Relaxed surfaces of Pd8In2S (P4/mmm)

Miller indices refer to the conventional cell with roughly a = 4.0 Å, c = 11.0 Å. A slab's termination, or an adsorbate's site, needn't be the most stable one. Unless it was free, the lattice is the bulk crystal's, which may come from another functional.

A (001) slab (4 In, 16 Pd and 2 S atoms), relaxed in r2SCAN:
22
Lattice="5.6392 0 0 0 5.6392 0 0 0 25.2891" pbc="T T F"
S 0 0 7.524
Pd 1.438 1.438 8.641
Pd 4.201 1.438 8.641
Pd 1.438 4.201 8.641
Pd 4.201 4.201 8.641
In 2.82 0 10.614
In 0 2.82 10.614
Pd 2.82 2.82 10.632
Pd 0 0 10.664
Pd 1.41 1.41 12.645
Pd 4.229 1.41 12.645
Pd 1.41 4.229 12.645
Pd 4.229 4.229 12.645
Pd 2.82 2.82 14.625
Pd 0 0 14.657
In 2.82 0 14.675
In 0 2.82 14.675
Pd 1.381 1.381 16.648
Pd 4.258 1.381 16.648
Pd 1.381 4.258 16.648
Pd 4.258 4.258 16.648
S 2.82 2.82 17.765

A (001) slab (2 In, 8 Pd and 1 S atoms), relaxed in r2SCAN with the first 4 atoms held:
11
Lattice="3.9875 0 0 0 3.9875 0 0 0 23.8414" pbc="T T F"
Pd 0 0 10.627
In 1.994 1.994 10.667
Pd 1.994 0 12.645
Pd 0 1.994 12.645
S 0 0 7.36
Pd 1.994 0 8.604
Pd 0 1.994 8.604
Pd 0 0 14.657
In 1.994 1.994 14.669
Pd 1.994 0 16.606
Pd 0 1.994 16.606
